Relaxed structures: amorphous SiO2/HfO2 with an oxide layer of 75% Dy and 25% Ga

Each slab has the added oxide between SiO2 below and HfO2 above. Learned potentials melted, quenched and relaxed it. DFT then relaxed only its middle, for up to 12 steps.

A slab (Dy6Ga2Hf24O108Si24), relaxed in r2SCAN:
164
Lattice="10.5 0 0 0 10.5 0 0 0 29" pbc="T T F"
O 7.371 4.934 5.246
O 4.651 5.591 5.218
O 6.246 7.569 5.433
O 1.428 1.684 5.493
O 9.384 2.866 5.488
O 2.756 3.813 5.454
Si 6.162 5.963 5.735
O 9.777 0.232 5.757
O 4.251 1.66 5.92
Si 3.29 5.213 6.037
O 2.093 6.323 6.049
Si 10.389 1.69 6.061
Si 2.782 2.344 6.142
O 6.855 2.518 6.098
Si 8.045 3.649 6.074
O 6.211 10.37 6.059
O 8.3 8.687 6.206
O 0.492 8.458 6.396
Si 6.706 8.83 6.378
Si 5.757 1.38 6.533
Si 9.676 9.382 6.641
Si 1.117 7.121 7.087
O 6.214 5.723 7.34
O 8.59 4.231 7.514
O 3.717 4.89 7.567
O 10.267 6.33 7.573
O 10.495 1.789 7.693
O 2.528 2.356 7.761
O 6.161 8.542 7.875
O 5.701 1.542 8.146
O 9.468 9.701 8.212
Si 9.78 4.975 8.339
O 0.676 4.146 8.378
Si 5.046 5.304 8.372
O 2.06 7.514 8.359
Si 1.121 2.605 8.535
O 2.328 10.469 8.849
O 5.32 3.952 9.209
Si 2.363 8.864 9.195
Si 5.407 8.181 9.314
O 5.071 6.579 9.378
Si 5.433 2.358 9.531
O 3.908 8.773 9.586
Si 9.941 9.195 9.708
O 9.097 5.276 9.758
O 1.397 2.132 10.033
O 9.111 7.857 10.033
Si 2.593 1.013 10.105
O 4.013 1.738 10.149
O 0.996 8.746 10.07
O 6.2 8.818 10.568
O 6.503 2.197 10.698
Si 9.411 6.472 10.787
O 9.866 10.301 10.893
O 0.472 6.196 11.246
O 2.172 0.199 11.481
Si 0.584 10.348 12.006
O 8.513 6.396 12.111
Si 5.833 9.313 12.126
O 10.445 3.772 12.259
O 5.004 0.232 12.366
Si 0.743 5.166 12.463
Dy 6.022 2.192 12.726
O 2.305 4.885 12.746
O 4.647 8.309 12.682
O 0.187 1.192 12.756
O 7.192 9.438 12.946
O 5.543 4.429 13.045
O 0.91 9.249 13.122
Si 10.238 2.58 13.341
Dy 3.191 9.828 13.579
Si 8.859 6.295 13.692
Dy 3.93 6.472 13.669
O 0.008 5.862 13.784
O 8.757 2.458 13.918
O 3.899 2.319 13.954
Ga 2.678 3.654 14.154
O 7.924 5.113 14.252
Si 6.277 4.987 14.378
O 0.965 2.82 14.495
O 8.95 7.651 14.499
O 2.711 7.969 14.626
O 5.661 6.371 14.811
Dy 8.099 9.714 14.851
O 6.667 1.271 15.035
Dy 0.672 7.718 15.18
O 2.941 5.009 15.333
O 6.172 3.732 15.427
O 3.476 0.227 15.664
Hf 4.819 1.837 15.731
Hf 7.954 2.824 15.869
O 10.193 9.428 15.949
O 9.588 3.978 16.14
Ga 0.43 2.478 16.269
O 6.748 9.248 16.338
O 9.432 1.437 16.595
O 4.05 3.148 16.992
O 1.381 1.134 17.43
O 1.314 3.655 17.394
Hf 3.08 4.886 17.388
O 1.176 6.309 17.395
O 8.61 6.179 17.529
O 5.025 0.915 17.582
O 4.716 5.911 17.633
Hf 3.162 10.383 17.679
O 7.286 2.819 17.82
Hf 10.101 4.945 17.82
Hf 10.284 10.169 17.766
O 1.677 9.067 18.041
Hf 6.391 9.959 18.053
O 8.328 0.009 18.241
O 4.428 8.951 18.314
O 9.902 8.487 18.93
Hf 8.44 1.843 19.144
Dy 4.942 2.586 19.068
O 9.954 3.346 19.09
Hf 4.991 7.129 19.115
Hf 1.221 7.436 19.145
Hf 1.448 2.421 19.181
Hf 8.312 7.168 19.179
O 6.734 8.369 19.163
O 2.995 3.738 19.272
O 3.066 1.01 19.466
O 10.321 0.888 19.611
O 3.028 6.526 19.577
O 6.58 1.045 19.709
O 6.638 5.961 19.714
O 10.194 6.058 19.665
O 1.378 2.092 21.301
O 4.873 2.091 21.295
O 8.382 2.094 21.293
O 1.379 7.341 21.297
O 4.876 7.342 21.297
O 8.379 7.345 21.295
O 1.377 4.819 21.491
O 4.874 4.82 21.486
O 8.375 4.822 21.488
O 1.379 10.067 21.489
O 4.875 10.07 21.493
O 8.378 10.074 21.489
Hf 3.126 0.688 21.786
Hf 6.626 0.687 21.78
Hf 10.13 0.69 21.782
Hf 3.125 5.939 21.782
Hf 6.625 5.939 21.781
Hf 10.126 5.939 21.781
Hf 1.376 3.354 22.883
Hf 4.874 3.353 22.876
Hf 8.376 3.353 22.876
Hf 1.377 8.603 22.88
Hf 4.876 8.603 22.881
Hf 8.377 8.606 22.877
O 6.627 2.064 23.246
O 6.628 7.314 23.249
O 10.127 7.316 23.249
O 3.127 2.065 23.255
O 10.127 2.064 23.253
O 3.126 4.506 23.308
O 6.623 4.503 23.302
O 10.124 4.505 23.306
O 3.126 7.314 23.253
O 3.125 9.755 23.313
O 6.627 9.755 23.306
O 10.127 9.757 23.307

A slab (Dy6Ga2Hf24O108Si24), relaxed in r2SCAN:
164
Lattice="10.5 0 0 0 10.5 0 0 0 29" pbc="T T F"
O 0.847 8.879 5.149
O 0.932 1.259 5.364
O 0.265 6.257 5.476
O 2.784 7.264 5.491
Si 1.23 7.497 5.919
Si 0.783 10.255 6
O 1.045 3.868 6.069
O 8.918 4.305 6.138
O 5.348 8.243 6.101
O 4.71 5.647 6.229
Si 4.135 7.156 6.348
Si 10.377 4.962 6.382
Si 1.398 2.364 6.493
O 9.794 10.191 6.596
O 8.168 1.87 6.719
O 2.973 2.084 6.795
O 4.761 0.127 6.885
O 6.418 3.913 6.916
O 2.071 10.156 7.018
Si 7.937 3.423 7.093
O 7.31 9.97 7.101
Si 5.804 9.42 7.169
Si 8.584 0.428 7.343
Si 3.33 0.616 7.424
Si 5.347 4.935 7.544
O 1.03 7.616 7.548
O 0.608 2.029 7.874
O 10.328 5.417 7.945
O 3.703 7.353 7.907
O 4.253 4.157 8.453
O 5.888 6.121 8.566
O 8.192 3.64 8.666
Si 0.256 6.779 8.713
O 5.713 8.797 8.673
O 9.165 0.664 8.865
O 3.46 0.611 9.032
Si 4.938 7.411 8.963
O 9.381 7.457 9.243
Si 10.385 1.679 9.269
O 5.599 2.236 9.712
Si 4.43 3.413 9.88
O 1.24 6.5 9.954
O 0.97 0.891 10.209
O 10.046 2.987 10.187
Si 8.614 3.803 10.19
Si 2.603 1.147 10.314
O 2.993 2.717 10.32
O 4.533 7.445 10.52
O 8.493 5.348 10.62
Si 8.8 6.972 10.69
O 7.536 7.999 10.942
O 7.085 0.275 10.957
Si 6.502 1.811 11.003
O 4.808 4.385 11.07
O 7.702 2.888 11.171
O 2.804 0.495 11.786
Si 7.392 9.393 11.783
O 9.822 7.164 11.876
Dy 1.319 6.621 12.032
Si 4.833 7.765 12.061
O 5.536 1.945 12.289
O 5.814 9.074 12.406
O 3.382 8.129 12.674
O 5.469 6.437 12.769
O 8.606 9.65 12.816
Dy 0.794 0.501 13.059
Dy 4.491 3.878 13.092
O 2.389 4.729 13.104
Dy 4.413 0.406 13.308
O 0.778 8.635 13.321
O 10.346 4.957 13.401
O 8.018 6.407 13.685
O 1.002 2.509 13.751
Si 1.175 4.086 13.997
Si 6.45 6.24 14.051
Ga 2.39 8.524 14.218
O 6.271 4.611 14.331
Ga 9.553 8.799 14.342
Si 9.296 5.7 14.427
O 4.428 2.204 14.619
O 2.518 10.347 14.584
O 10.396 10.459 15.04
O 10.087 6.908 15.189
O 5.953 7.145 15.238
O 5.182 10.17 15.163
O 2.672 7.141 15.263
O 8.649 4.584 15.436
O 1.241 4.617 15.535
O 8.1 9.098 15.48
O 7.097 2.413 15.728
Si 7.119 4.033 15.699
Hf 6.187 8.883 16.216
Hf 5.267 1.435 16.305
Hf 1.692 0.116 16.526
Dy 8.73 0.609 16.486
Hf 1.357 6.377 16.468
O 6.393 4.752 16.896
O 1.026 8.635 16.956
O 3.341 1.339 17.122
O 6.687 0.126 17.157
O 0.359 1.385 17.205
O 4.734 8.701 17.628
O 2.922 5.726 17.802
O 9.07 9.435 18.089
O 5.479 2.304 18.233
O 8.636 2.11 18.281
O 0.244 5.801 18.273
O 2.034 10.203 18.597
Dy 5.461 5.569 18.673
O 7.259 7.042 18.778
Hf 0.436 8.949 18.908
Hf 0.033 2.154 19.042
Hf 3.602 2.128 19.101
O 1.817 3.206 19.074
Hf 3.623 8.955 19.232
Hf 8.761 5.642 19.301
Hf 1.963 5.446 19.412
Hf 7.778 8.966 19.449
Hf 7.095 2.201 19.465
O 7.214 4.33 19.466
O 1.89 7.612 19.503
O 4.29 0.352 19.83
O 4.292 3.96 19.802
O 7.079 0.256 19.86
O 10.303 0.343 19.865
O 9.864 3.947 19.863
O 4.617 7.326 19.881
O 9.553 7.56 19.864
O 3.204 2.149 21.428
O 8.451 2.147 21.425
O 3.199 5.641 21.431
O 8.448 5.641 21.432
O 3.202 9.14 21.432
O 8.451 9.138 21.43
O 0.477 2.144 21.625
O 5.728 2.143 21.62
O 0.474 5.643 21.634
O 5.725 5.641 21.628
O 0.476 9.14 21.628
O 5.726 9.141 21.625
Hf 4.614 0.393 21.914
Hf 9.865 0.392 21.912
Hf 4.611 3.892 21.913
Hf 9.861 3.892 21.918
Hf 4.611 7.39 21.915
Hf 9.862 7.392 21.921
Hf 1.949 2.143 23.012
Hf 7.198 2.143 23.009
Hf 1.948 5.641 23.017
Hf 7.197 5.641 23.015
Hf 1.947 9.14 23.016
Hf 7.197 9.14 23.013
O 0.801 0.393 23.439
O 3.242 0.394 23.384
O 6.051 0.394 23.438
O 8.49 0.395 23.379
O 0.799 3.89 23.444
O 3.24 3.892 23.387
O 6.049 3.891 23.438
O 8.49 3.891 23.389
O 0.799 7.394 23.448
O 3.239 7.391 23.386
O 6.048 7.393 23.441
O 8.489 7.392 23.391
